Relaxed structures from a DFT study of B substituting for Si at the Σ11 (113)[1-10] symmetric tilt grain boundary in fluorite CoSi2

They can include metastable forms and reference structures, such as a clean host or a free molecule. Learned potentials proposed many of the starting structures, and made any amorphous part.

A periodic cell (BCo32Si63), relaxed in r2SCAN:
96
Lattice="10.6311 0 0 0 10.6311 0 0 0 10.6311" pbc="T T T"
Co 0.009 0.006 0.014
Co 2.675 2.651 0.009
Co 5.311 5.334 0.014
Co 10.578 5.274 0.013
Co 7.954 8 0.008
Co 7.751 2.444 0.325
B 6.345 1.038 1.046
Si 1.361 1.328 1.336
Si 4.036 1.278 1.285
Si 9.43 1.34 1.346
Si 4.039 3.925 1.333
Si 1.329 3.981 1.327
Si 6.643 4.125 1.347
Si 1.293 6.616 1.348
Si 3.97 6.652 1.329
Si 6.635 6.684 1.336
Si 9.285 6.66 1.327
Si 1.323 9.3 1.329
Si 3.932 9.256 1.303
Si 6.58 9.364 1.283
Si 9.231 9.361 1.332
Si 9.276 3.97 1.361
Co 7.745 0.323 2.447
Co 5.622 2.442 2.451
Co 2.676 0.001 2.657
Co 0.02 2.669 2.678
Co 2.692 5.267 2.651
Co 7.974 5.348 2.678
Co 5.306 8.001 2.657
Co 10.572 8.022 2.651
Si 4.039 1.326 3.933
Si 4.061 3.915 3.921
Si 6.631 9.363 3.931
Si 9.215 9.392 3.918
Si 1.331 1.32 3.99
Si 9.275 1.355 3.976
Si 1.333 3.995 4.005
Si 6.66 3.97 3.978
Si 9.302 4 4.008
Si 1.311 6.641 3.956
Si 3.98 6.641 3.978
Si 6.623 6.66 3.989
Si 9.305 6.655 4.005
Si 1.318 9.306 3.978
Si 3.975 9.305 4.009
Si 6.642 1.341 4.133
Co 5.311 0.007 5.341
Co 10.576 0.006 5.279
Co 2.695 2.645 5.275
Co 5.312 5.275 5.281
Co 10.624 5.318 5.326
Co 2.631 7.958 5.302
Co 7.949 8.023 5.274
Co 7.975 2.67 5.354
Si 1.292 1.342 6.623
Si 1.313 3.949 6.649
Si 3.982 3.972 6.649
Si 1.31 6.633 6.642
Si 3.97 6.609 6.615
Si 6.649 6.617 6.626
Si 9.251 6.641 6.647
Si 1.278 9.3 6.615
Si 3.96 9.284 6.628
Si 9.277 9.306 6.65
Si 3.97 1.323 6.659
Si 6.636 1.329 6.692
Si 9.284 1.321 6.668
Si 6.622 3.982 6.666
Si 9.305 3.995 6.665
Si 6.624 9.3 6.658
Co 5.294 7.93 7.937
Co 2.6 10.621 7.935
Co 7.954 0.001 8.01
Co 10.573 2.645 8.029
Co 5.307 2.651 8.009
Co 2.635 5.295 7.968
Co 7.949 5.266 8.027
Co 10.599 7.958 7.965
Si 3.897 9.229 9.233
Si 1.323 1.323 9.307
Si 3.93 1.297 9.262
Si 1.318 3.972 9.313
Si 3.977 4 9.313
Si 1.279 6.608 9.306
Si 3.961 6.621 9.293
Si 9.277 6.641 9.313
Si 6.625 6.651 9.305
Si 1.296 9.283 9.291
Si 6.604 9.256 9.264
Si 9.304 9.305 9.311
Si 6.582 1.278 9.37
Si 9.234 1.324 9.37
Si 6.632 3.925 9.371
Si 9.215 3.912 9.397
Co 5.202 10.531 10.534
Co 2.603 7.93 10.628

A periodic cell (BCo60Si119), relaxed in r2SCAN with the first 26 atoms held:
180
Lattice="9.3966 6.233 0 -5.638 6.233 0 0 0 24.167" pbc="T T T"
Si -1.751 3.025 0.036
Si 1.753 2.995 0.038
Si 3.632 9.229 0.038
Si 0.128 9.258 0.036
Si -3.774 4.719 1.103
Si 3.744 4.719 1.103
Si 0.012 4.784 1.135
Si 1.891 11.017 1.135
Si -1.89 6.442 1.382
Si 5.627 6.442 1.382
Si 0.009 0.153 1.489
Si 1.889 6.386 1.489
Si 1.903 6.186 22.574
Si 3.783 12.419 22.574
Si -1.891 6.326 22.694
Si 5.626 6.326 22.694
Co -0.003 2.228 22.853
Co 1.876 8.461 22.853
Si -3.765 4.527 23.04
Si 3.752 4.527 23.04
Si -0.001 4.692 23.037
Si 1.878 10.925 23.037
Co -3.831 6.83 24.094
Co 3.687 6.83 24.094
Co 0.06 6.886 24.142
Co 7.578 6.886 24.142
Co -1.873 4.111 2.035
Co 5.644 4.111 2.035
Co 1.87 4.046 2.058
Co 3.749 10.279 2.058
Si 1.884 1.767 2.296
Si -0.001 8.034 2.291
Si 3.76 8 2.295
Si 7.516 8.034 2.292
Si -0.012 3.495 3.299
Si 3.768 3.494 3.286
Si 1.866 9.727 3.299
Si 5.648 9.726 3.283
Co -0.001 1.214 3.489
Co -1.872 7.444 3.463
Co 1.873 7.447 3.491
Co 5.642 7.443 3.459
Si -1.876 5.199 4.063
Si 1.878 5.192 4.057
Si 5.638 5.198 4.066
Si 3.757 11.425 4.056
Si -3.751 6.884 4.738
Si 3.763 6.882 4.734
Si -0.006 6.895 4.765
Si 7.511 6.893 4.753
Co -3.757 4.632 5.263
Co 0 4.638 5.275
Co 3.759 4.632 5.266
Co 1.876 10.87 5.272
Si 0 2.329 5.565
Si -1.868 8.558 5.563
Si 1.869 8.564 5.569
Si 5.641 8.556 5.557
Si 3.759 10.29 6.442
Si -1.882 4.065 6.456
Si 1.88 4.063 6.453
Si 5.634 4.058 6.469
Co 1.888 1.751 6.745
Co 3.754 7.979 6.739
Co -0.001 8 6.796
Co 7.516 7.997 6.774
Si -3.762 5.736 7.265
Si 0.008 5.74 7.27
Si 3.745 5.734 7.269
Si 7.523 5.739 7.266
Si 0.008 1.192 7.959
Si -1.878 7.431 7.987
Si 1.878 7.43 7.98
Si 5.629 7.425 7.964
Co -1.878 5.194 8.521
Co 1.87 5.186 8.538
Co 5.632 5.184 8.519
Co 3.76 11.408 8.519
Si 1.912 2.861 8.7
Si 3.747 9.089 8.692
Si -1.884 2.903 8.75
Si -0.009 9.104 8.827
Si -3.664 4.619 9.738
Si -0.076 4.628 9.719
Si 3.835 4.62 9.721
Si 1.804 10.863 9.689
Co 0.041 2.332 9.997
Co 5.608 8.52 10.014
Co 1.859 8.571 10.033
Co -1.846 8.519 10.058
Si -0.012 0.059 10.499
Si 1.745 6.335 10.536
Si -1.805 6.2 10.626
Si 5.643 6.165 10.612
Co 1.898 4.012 10.775
Co 3.751 10.237 10.767
Si 3.732 7.785 10.942
B 0.023 8.232 10.9
Si 1.907 1.558 10.952
Si 7.526 7.949 10.954
Co 0.073 5.563 12.035
Co 7.584 5.655 12.005
Si 0.124 3.215 12.123
Si 3.678 3.237 12.104
Co -3.83 5.588 12.058
Co 3.704 5.602 12.059
Si 5.505 9.447 12.117
Si 1.952 9.497 12.101
Si 0.012 7.811 12.895
Si 1.873 1.455 13.213
Si 3.742 7.701 13.206
Si 7.532 7.758 13.187
Si -1.837 6.048 13.437
Si 5.643 6.041 13.459
Si 1.841 6.108 13.546
Si 3.749 12.321 13.564
Co 0.015 2.183 14.143
Co -1.852 8.365 14.058
Co 1.854 8.426 14.079
Co 5.626 8.369 14.113
Si -0.001 4.476 14.346
Si 3.757 4.451 14.346
Si -3.754 4.453 14.353
Si 1.873 10.706 14.357
Si 1.913 2.752 15.349
Si -0.011 8.96 15.306
Si -1.887 2.757 15.351
Si 3.746 8.98 15.352
Co -1.881 5.04 15.517
Co 1.884 5.029 15.546
Co 5.633 5.027 15.523
Co 3.757 11.254 15.556
Si 0.002 1.044 16.131
Si -1.87 7.284 16.098
Si 1.869 7.287 16.089
Si 5.634 7.274 16.129
Si -3.751 5.583 16.812
Si -0.003 5.595 16.786
Si 3.762 5.581 16.812
Si 7.509 5.593 16.796
Co 1.891 1.608 17.326
Co 0 7.846 17.318
Co 3.749 7.836 17.326
Co 7.514 7.846 17.329
Si -1.885 3.923 17.618
Si 1.885 3.915 17.622
Si 5.632 3.914 17.607
Si 3.762 10.144 17.627
Si 0.005 2.186 18.504
Si -1.872 8.413 18.513
Si 1.875 8.419 18.502
Si 5.633 8.412 18.515
Co -3.758 4.48 18.838
Co 0.001 4.498 18.795
Co 3.761 4.479 18.838
Co 1.878 10.729 18.801
Si -3.764 6.739 19.325
Si 0.008 6.742 19.319
Si 3.748 6.737 19.326
Si 7.524 6.741 19.326
Si 5.643 5.049 20.03
Si -1.872 5.05 20.031
Si 1.875 5.05 20.027
Si 3.753 11.284 20.028
Co 0.002 1.069 20.585
Co -1.876 7.289 20.583
Co 1.878 7.301 20.587
Co 5.639 7.289 20.584
Si 3.765 3.348 20.817
Si -0.007 3.387 20.751
Si 1.871 9.618 20.754
Si 5.644 9.581 20.818
Si 1.952 1.623 21.759
Si -0.079 7.879 21.778
Si 3.829 7.856 21.759
Si 7.438 7.878 21.776
Co 1.85 3.909 22.077
Co -1.854 3.96 22.092
Co 5.663 3.961 22.093
Co 3.729 10.142 22.078

A periodic cell (BCo60Si119), relaxed in r2SCAN with the first 26 atoms held:
180
Lattice="9.3966 6.233 0 -5.638 6.233 0 0 0 24.167" pbc="T T T"
Si -1.751 3.025 0.036
Si 1.753 2.995 0.038
Si 3.632 9.229 0.038
Si 0.128 9.258 0.036
Si -3.774 4.719 1.103
Si 3.744 4.719 1.103
Si 0.012 4.784 1.135
Si 1.891 11.017 1.135
Si -1.89 6.442 1.382
Si 5.627 6.442 1.382
Si 0.009 0.153 1.489
Si 1.889 6.386 1.489
Si 1.903 6.186 22.574
Si 3.783 12.419 22.574
Si -1.891 6.326 22.694
Si 5.626 6.326 22.694
Co -0.003 2.228 22.853
Co 1.876 8.461 22.853
Si -3.765 4.527 23.04
Si 3.752 4.527 23.04
Si -0.001 4.692 23.037
Si 1.878 10.925 23.037
Co -3.831 6.83 24.094
Co 3.687 6.83 24.094
Co 0.06 6.886 24.142
Co 7.578 6.886 24.142
Co -1.873 4.111 2.036
Co 5.644 4.111 2.035
Co 1.87 4.046 2.059
Co 3.749 10.279 2.059
Si 1.883 1.767 2.295
Si -0.002 8.033 2.291
Si 3.76 8 2.294
Si 7.516 8.033 2.292
Si -0.012 3.494 3.299
Si 3.768 3.493 3.285
Si 1.866 9.726 3.299
Si 5.647 9.726 3.284
Co -0.003 1.213 3.489
Co -1.875 7.443 3.46
Co 1.875 7.446 3.489
Co 5.64 7.442 3.459
Si -1.878 5.199 4.064
Si 1.877 5.191 4.058
Si 5.637 5.197 4.066
Si 3.756 11.424 4.058
Si -3.752 6.883 4.737
Si 3.761 6.881 4.736
Si -0.007 6.893 4.76
Si 7.51 6.892 4.754
Co -3.758 4.63 5.266
Co -0.002 4.635 5.276
Co 3.758 4.63 5.267
Co 1.874 10.868 5.274
Si -0.001 2.327 5.566
Si -1.872 8.555 5.561
Si 1.87 8.561 5.567
Si 5.637 8.554 5.559
Si 3.757 10.288 6.444
Si -1.883 4.065 6.458
Si 1.879 4.059 6.45
Si 5.633 4.056 6.468
Co 1.886 1.747 6.747
Co 3.749 7.977 6.745
Co -0.003 7.996 6.784
Co 7.514 7.997 6.775
Si -3.765 5.735 7.268
Si 0.009 5.739 7.271
Si 3.745 5.734 7.268
Si 7.521 5.739 7.268
Si 0.004 1.191 7.963
Si -1.877 7.431 7.993
Si 1.872 7.429 7.989
Si 5.628 7.425 7.966
Co -1.879 5.194 8.527
Co 1.877 5.178 8.533
Co 5.632 5.186 8.521
Co 3.754 11.406 8.521
Si 1.903 2.857 8.698
Si 3.745 9.089 8.696
Si -1.887 2.901 8.751
Si -0.009 9.108 8.796
Si -3.675 4.608 9.725
Si -0.076 4.625 9.71
Si 3.839 4.6 9.724
Si 1.798 10.851 9.7
Co 0.031 2.336 10.003
Co 5.607 8.518 10.018
Co 1.873 8.565 10.044
Co -1.873 8.516 10.063
Si -0.021 0.059 10.502
Si 1.823 6.302 10.526
Si -1.845 6.169 10.638
Si 5.642 6.158 10.621
Co 1.885 4.009 10.778
Co 3.753 10.242 10.776
Si 1.884 1.555 10.96
Si 3.748 7.789 10.958
Si 7.522 7.952 10.96
Si 0.004 7.972 11.22
Co 0.07 5.64 12.044
Co 7.587 5.659 12.013
Si 0.126 3.247 12.125
Si 3.629 3.238 12.127
Co -3.822 5.594 12.053
Co 3.679 5.609 12.063
Si 1.989 9.495 12.129
Si 5.506 9.452 12.123
Si 1.893 1.454 13.223
Si 3.725 7.697 13.223
B 0.026 7.79 13.244
Si 7.534 7.763 13.192
Si 5.638 6.045 13.461
Si -1.778 6.102 13.474
Si 1.775 6.169 13.58
Si 3.754 12.328 13.566
Co 0.023 2.194 14.139
Co -1.828 8.349 14.072
Co 1.841 8.419 14.103
Co 5.623 8.368 14.116
Si -3.742 4.463 14.347
Si 3.753 4.453 14.339
Si 0.001 4.482 14.357
Si 1.871 10.704 14.357
Si 1.926 2.752 15.349
Si -0.012 8.945 15.268
Si -1.886 2.756 15.352
Si 3.744 8.983 15.355
Co -1.878 5.036 15.528
Co 1.887 5.029 15.55
Co 5.631 5.022 15.518
Co 3.759 11.256 15.553
Si 0.005 1.046 16.126
Si -1.873 7.277 16.114
Si 1.879 7.282 16.109
Si 5.635 7.271 16.129
Si -3.751 5.58 16.814
Si 0 5.591 16.796
Si 3.767 5.577 16.813
Si 7.508 5.589 16.793
Co 1.89 1.606 17.328
Co 0.002 7.846 17.307
Co 3.757 7.835 17.331
Co 7.517 7.841 17.328
Si -1.884 3.919 17.623
Si 1.887 3.913 17.624
Si 5.632 3.912 17.6
Si 3.764 10.143 17.627
Si 0.005 2.184 18.504
Si -1.869 8.413 18.512
Si 1.876 8.419 18.501
Si 5.638 8.412 18.517
Co -3.757 4.478 18.841
Co 0.002 4.494 18.8
Co 3.762 4.478 18.84
Co 1.878 10.728 18.799
Si -3.764 6.737 19.325
Si 0.008 6.742 19.312
Si 3.75 6.736 19.328
Si 7.525 6.739 19.326
Si -1.871 5.049 20.032
Si 1.876 5.049 20.029
Si 5.645 5.048 20.029
Si 3.753 11.282 20.028
Co 0.002 1.067 20.586
Co -1.874 7.288 20.581
Co 1.876 7.301 20.584
Co 5.64 7.287 20.585
Si 3.766 3.346 20.818
Si -0.006 3.384 20.754
Si 1.871 9.618 20.753
Si 5.644 9.579 20.82
Si 1.953 1.623 21.759
Si -0.079 7.878 21.778
Si 3.829 7.856 21.759
Si 7.439 7.878 21.777
Co 1.85 3.908 22.079
Co -1.854 3.959 22.093
Co 5.663 3.96 22.093
Co 3.729 10.141 22.078

A periodic cell (BCo60Si119), relaxed in r2SCAN with the first 26 atoms held:
180
Lattice="9.3966 6.233 0 -5.638 6.233 0 0 0 24.167" pbc="T T T"
Si -1.751 3.025 0.036
Si 1.753 2.995 0.038
Si 3.632 9.229 0.038
Si 0.128 9.258 0.036
Si -3.774 4.719 1.103
Si 3.744 4.719 1.103
Si 0.012 4.784 1.135
Si 1.891 11.017 1.135
Si -1.89 6.442 1.382
Si 5.627 6.442 1.382
Si 0.009 0.153 1.489
Si 1.889 6.386 1.489
Si 1.903 6.186 22.574
Si 3.783 12.419 22.574
Si -1.891 6.326 22.694
Si 5.626 6.326 22.694
Co -0.003 2.228 22.853
Co 1.876 8.461 22.853
Si -3.765 4.527 23.04
Si 3.752 4.527 23.04
Si -0.001 4.692 23.037
Si 1.878 10.925 23.037
Co -3.831 6.83 24.094
Co 3.687 6.83 24.094
Co 0.06 6.886 24.142
Co 7.578 6.886 24.142
Co -1.874 4.108 2.032
Co 5.645 4.107 2.031
Co 1.868 4.042 2.054
Co 3.748 10.278 2.058
Si 1.879 1.763 2.292
Si -0.002 8.03 2.288
Si 3.761 7.998 2.292
Si 7.514 8.03 2.288
Si -0.015 3.483 3.29
Si 3.767 3.479 3.271
Si 1.866 9.723 3.297
Si 5.646 9.718 3.279
Co -0.007 1.206 3.486
Co -1.877 7.433 3.453
Co 1.875 7.442 3.484
Co 5.643 7.437 3.454
Si 1.873 5.184 4.049
Si -1.883 5.189 4.061
Si 5.639 5.192 4.056
Si 3.751 11.416 4.059
Si -3.757 6.865 4.722
Si -0.008 6.878 4.745
Si 3.763 6.868 4.72
Si 7.507 6.879 4.75
Co 3.759 4.616 5.242
Co -3.762 4.615 5.262
Co -0.01 4.62 5.265
Co 1.87 10.859 5.28
Si -1.874 8.54 5.548
Si -0.017 2.311 5.563
Si 1.874 8.548 5.558
Si 5.639 8.54 5.554
Si -1.886 4.037 6.45
Si 1.875 4.032 6.407
Si 5.627 4.042 6.442
Si 3.753 10.273 6.44
Co 1.876 1.722 6.725
Co 3.757 7.955 6.728
Co 0.002 7.976 6.768
Co 7.5 7.964 6.781
Si 3.741 5.7 7.248
Si -3.77 5.715 7.264
Si 0.025 5.719 7.261
Si 7.476 5.709 7.294
Si -0.001 1.173 7.954
Si -1.882 7.398 7.95
Si 1.885 7.396 7.957
Si 5.611 7.385 7.981
Co 1.931 5.127 8.493
Co -1.865 5.173 8.512
Co 3.738 11.396 8.518
Co 5.514 5.127 8.557
Si 1.907 2.848 8.663
Si -1.879 2.885 8.748
Si -0.024 9.122 8.739
Si 3.768 9.081 8.675
B 3.725 4.292 9.2
Si -3.678 4.595 9.698
Si -0.046 4.615 9.696
Si 1.767 10.85 9.689
Co 0.044 2.333 9.995
Co 5.613 8.53 10.005
Co -1.894 8.571 9.965
Co 1.921 8.559 9.987
Si -0.007 0.053 10.5
Si 1.908 6.281 10.484
Si 5.569 6.082 10.629
Si -1.855 6.168 10.594
Co 1.97 4.053 10.734
Co 3.754 10.235 10.771
Si 1.907 1.578 10.938
Si 7.509 7.892 10.931
Si 0.011 7.953 10.938
Si 3.776 7.767 10.957
Co -3.809 5.607 12.042
Co 7.596 5.647 12.017
Co 0.082 5.676 11.99
Si 0.184 3.284 12.095
Si 3.671 3.294 12.098
Si 1.991 9.489 12.12
Si 5.534 9.465 12.111
Co 3.706 5.672 12.212
Si 1.889 1.493 13.201
Si 0.024 7.796 13.176
Si 3.753 7.756 13.241
Si 7.541 7.791 13.17
Si -1.855 6.063 13.458
Si 5.658 6.08 13.497
Si 1.864 6.134 13.602
Si 3.761 12.353 13.562
Co 0.025 2.227 14.117
Co -1.874 8.398 14.105
Co 5.651 8.412 14.122
Co 1.888 8.47 14.152
Si -3.748 4.483 14.36
Si 0.007 4.502 14.364
Si 3.762 4.482 14.376
Si 1.878 10.749 14.366
Si -1.868 2.78 15.354
Si 1.902 2.778 15.367
Si -0.01 9.016 15.363
Si 3.78 9.013 15.383
Co -1.874 5.062 15.531
Co 1.876 5.051 15.586
Co 5.643 5.06 15.555
Co 3.769 11.292 15.56
Si 0.009 1.079 16.119
Si -1.874 7.304 16.13
Si 1.886 7.308 16.134
Si 5.642 7.303 16.135
Si -3.745 5.604 16.825
Si -0.007 5.618 16.814
Si 3.767 5.605 16.831
Si 7.523 5.618 16.811
Co 1.887 1.625 17.34
Co 0.002 7.867 17.338
Co 3.767 7.861 17.349
Co 7.526 7.869 17.331
Si -1.88 3.942 17.625
Si 1.887 3.929 17.643
Si 5.637 3.94 17.637
Si 3.768 10.17 17.637
Si 0.007 2.2 18.514
Si -1.874 8.428 18.526
Si 1.884 8.434 18.517
Si 5.648 8.427 18.526
Co -3.752 4.494 18.847
Co 0 4.51 18.812
Co 1.886 10.745 18.812
Co 3.763 4.493 18.852
Si 3.753 6.75 19.337
Si -3.763 6.75 19.333
Si 0.009 6.753 19.331
Si 7.528 6.755 19.327
Si -1.871 5.06 20.042
Si 1.876 5.061 20.037
Si 5.649 5.061 20.041
Si 3.759 11.294 20.037
Co 0.002 1.075 20.59
Co -1.876 7.296 20.59
Co 1.88 7.308 20.592
Co 5.644 7.296 20.59
Si -0.007 3.392 20.759
Si 3.765 3.353 20.825
Si 1.874 9.625 20.759
Si 5.645 9.588 20.822
Si 1.953 1.626 21.766
Si -0.079 7.882 21.784
Si 3.832 7.86 21.765
Si 7.439 7.881 21.784
Co 1.85 3.91 22.081
Co -1.854 3.962 22.096
Co 5.663 3.962 22.095
Co 3.729 10.144 22.08

A periodic cell (BCo60Si119), relaxed in r2SCAN with the first 26 atoms held:
180
Lattice="9.3966 6.233 0 -5.638 6.233 0 0 0 24.167" pbc="T T T"
Si -1.751 3.025 0.036
Si 1.753 2.995 0.038
Si 3.632 9.229 0.038
Si 0.128 9.258 0.036
Si -3.774 4.719 1.103
Si 3.744 4.719 1.103
Si 0.012 4.784 1.135
Si 1.891 11.017 1.135
Si -1.89 6.442 1.382
Si 5.627 6.442 1.382
Si 0.009 0.153 1.489
Si 1.889 6.386 1.489
Si 1.903 6.186 22.574
Si 3.783 12.419 22.574
Si -1.891 6.326 22.694
Si 5.626 6.326 22.694
Co -0.003 2.228 22.853
Co 1.876 8.461 22.853
Si -3.765 4.527 23.04
Si 3.752 4.527 23.04
Si -0.001 4.692 23.037
Si 1.878 10.925 23.037
Co -3.831 6.83 24.094
Co 3.687 6.83 24.094
Co 0.06 6.886 24.142
Co 7.578 6.886 24.142
Co -1.873 4.111 2.034
Co 5.644 4.111 2.033
Co 1.869 4.046 2.056
Co 3.749 10.28 2.057
Si 1.882 1.768 2.291
Si -0.002 8.034 2.287
Si 3.762 8.001 2.291
Si 7.517 8.034 2.288
Si -0.013 3.495 3.295
Si 3.768 3.492 3.278
Si 1.867 9.728 3.294
Si 5.648 9.728 3.281
Co -0.003 1.216 3.485
Co -1.876 7.444 3.455
Co 1.875 7.449 3.483
Co 5.644 7.445 3.454
Si -1.878 5.201 4.059
Si 1.876 5.194 4.052
Si 5.639 5.202 4.057
Si 3.758 11.428 4.053
Si -3.754 6.887 4.733
Si -0.008 6.895 4.75
Si 3.764 6.882 4.721
Si 7.512 6.897 4.752
Co -3.756 4.636 5.26
Co -0.003 4.639 5.268
Co 3.758 4.632 5.254
Co 1.876 10.874 5.268
Si -0.004 2.333 5.561
Si -1.879 8.56 5.551
Si 1.871 8.566 5.556
Si 5.646 8.559 5.55
Si 1.879 4.07 6.446
Si 5.634 4.064 6.448
Si 3.759 10.292 6.436
Si -1.882 4.068 6.454
Co 1.878 1.757 6.739
Co 3.759 7.981 6.72
Co -0.009 8.001 6.768
Co 7.519 8.002 6.775
Si 3.755 5.739 7.247
Si -3.766 5.743 7.26
Si 0.002 5.745 7.256
Si 7.525 5.742 7.263
Si 1.88 7.423 7.94
Si 0.008 1.203 7.97
Si -1.892 7.435 7.964
Si 5.632 7.425 7.952
Co -1.882 5.193 8.521
Co 1.882 5.217 8.523
Co 5.633 5.187 8.511
Co 3.759 11.41 8.515
Si 1.894 2.894 8.699
Si 3.766 9.086 8.674
Si -1.889 2.905 8.755
Si -0.015 9.134 8.755
Si -3.687 4.581 9.709
Si 3.842 4.634 9.737
Si -0.059 4.695 9.727
Si 1.803 10.814 9.679
Co 0.037 2.376 10.007
Co -1.896 8.527 10.025
Co 1.908 8.502 9.971
Co 5.587 8.487 10.018
B 1.829 6.383 10.151
Si -0.017 0.057 10.494
Si 5.673 6.138 10.625
Si -1.899 6.154 10.625
Co 1.89 4.22 10.786
Co 3.745 10.21 10.758
Si 3.687 7.627 10.889
Si 0.054 7.798 10.9
Si 1.876 1.593 10.954
Si 7.524 7.948 10.952
Co -3.847 5.584 12.041
Co 7.605 5.624 12.007
Si 3.639 3.229 12.111
Si 0.163 3.275 12.121
Co 0.019 5.644 12.06
Co 3.77 5.574 12.133
Si 2.003 9.434 12.101
Si 5.473 9.425 12.111
Si 1.869 1.464 13.209
Si 3.741 7.688 13.187
Si 0.02 7.759 13.155
Si 7.532 7.753 13.179
Si -1.874 6.035 13.459
Si 5.662 6.032 13.477
Si 1.87 6.054 13.53
Si 3.75 12.327 13.569
Co 0.009 2.2 14.134
Co -1.88 8.368 14.106
Co 1.889 8.416 14.129
Co 5.625 8.362 14.106
Si -3.757 4.44 14.348
Si 3.768 4.446 14.369
Si -0.009 4.483 14.37
Si 1.879 10.697 14.354
Si -0.005 8.975 15.349
Si -1.893 2.752 15.35
Si 1.895 2.751 15.367
Si 3.768 8.972 15.364
Co -1.894 5.032 15.533
Co 5.646 5.024 15.543
Co 1.882 5.025 15.562
Co 3.764 11.255 15.557
Si 0.002 1.047 16.125
Si -1.878 7.276 16.129
Si 1.882 7.276 16.121
Si 5.635 7.271 16.129
Si -3.756 5.58 16.826
Si -0.008 5.591 16.797
Si 3.768 5.577 16.82
Si 7.519 5.591 16.803
Co 1.883 1.603 17.34
Co 0 7.841 17.332
Co 3.76 7.832 17.342
Co 7.516 7.844 17.328
Si -1.887 3.919 17.626
Si 1.884 3.912 17.633
Si 5.635 3.914 17.63
Si 3.764 10.141 17.631
Si 0 2.185 18.509
Si -1.876 8.411 18.522
Si 1.88 8.417 18.51
Si 5.641 8.411 18.522
Co -3.758 4.476 18.848
Co -0.001 4.495 18.804
Co 3.761 4.477 18.847
Co 1.882 10.728 18.808
Si -3.766 6.734 19.334
Si 0.008 6.739 19.33
Si 3.751 6.734 19.336
Si 7.525 6.739 19.328
Si -1.873 5.049 20.036
Si 1.874 5.049 20.031
Si 5.646 5.048 20.035
Si 3.755 11.283 20.034
Co 0 1.068 20.589
Co -1.876 7.287 20.588
Co 1.879 7.3 20.59
Co 5.641 7.287 20.588
Si 3.765 3.345 20.824
Si -0.008 3.384 20.757
Si 1.873 9.616 20.758
Si 5.644 9.578 20.824
Si 1.951 1.623 21.763
Si -0.079 7.878 21.781
Si 3.831 7.856 21.763
Si 7.438 7.878 21.781
Co 1.85 3.908 22.08
Co -1.854 3.959 22.095
Co 5.663 3.959 22.095
Co 3.729 10.141 22.081
